Crystal record: ZrFeBC (P4/nmm)

ZrFeBC was modelled from HfFeBC (P4/nmm; itself a constructed crystal) by replacing Hf by Zr.

We optimised the atoms and lattice with plane-wave PBEsol in VASP, keeping the symmetry. We then ran LDA+SOC (VASP) on the result.

Computing times, on virtual CPUs of a shared Intel Xeon server
Method | k-points | One run
PBEsol (VASP) | 11×11×5 | not given
LDA+SOC (VASP) | 11×11×5 | not given
MS2 (GPAW) | 11×11×5 | 4.8 min on 4 CPUs
PBEsol+DMFT (w2dynamics) | 14×14×6 | not given
One run is the wall time to compute the 8-atom cell from scratch, at fixed geometry with those k-points, plus any analysis of its bands, orbitals and charges, which differs between methods. DMFT's k-points and times are for primitive cells, which can have fewer atoms, and one run covers its bands and all the iterations of its loop.

The formation energy's elemental references include diamond-cubic C. The anisotropy is the energy with the spins across an axis, as a mean over such directions, less that with them along it. Here that axis is the crystal's main axis of symmetry. It is the spin-orbit part alone, with no dipolar or shape energy, for a perfectly ordered crystal at 0 K, from the magnetic force theorem on a finer k-mesh than the one listed (in the first method, 19×19×9). In tests on 17 metals, PBEsol gave the measured sign for 16, but came within a factor of two for only 10. Bulk ZrFeBC was computed with parallel spins. At its relaxed geometry under PBEsol, the lower of two antiparallel starts ends about 20 meV per magnetic atom lower, so the moment, gap and stability given are not the ground state's.

The crystal is tetragonal (P4/nmm). Its primitive cell in extended XYZ format, in Å:
8
Lattice="-3.3223 0 0 0 -3.3223 0 0 0 7.6355" pbc="T T T"
B -1.661 0 6.371
B 0 -1.661 1.265
C -1.661 0 4.827
C 0 -1.661 2.809
Fe 0 0 0
Fe -1.661 -1.661 0
Zr -1.661 0 2.61
Zr 0 -1.661 5.025

Formation energy (eV/atom): PBEsol gives −0.618
Spin moment per atom (μB): PBEsol gives 0.31, LDA+SOC gives 0.29
Volume per atom (Å³): PBEsol gives 10.53
Magnetocrystalline anisotropy (positive for an easy axis), in meV/atom: PBEsol gives 0.058

It has no band gap in PBEsol, and the states at the Fermi level are mainly Fe d. Dynamical mean-field theory (PBEsol+DMFT in w2dynamics; U = 6.6 eV and J = 0.82 eV on Fe d) describes the paramagnet at 600 K. Such results depend on U and J. The paramagnet is a metal whose quasiparticles are damped, so its mass enhancement is rough. It has a mass enhancement of 2.1 and unscreened d moments of up to 0.8 μB.

At 0 K, the machine-learned potential MACE-MPA-0 finds no imaginary vibration in a supercell of 32 atoms.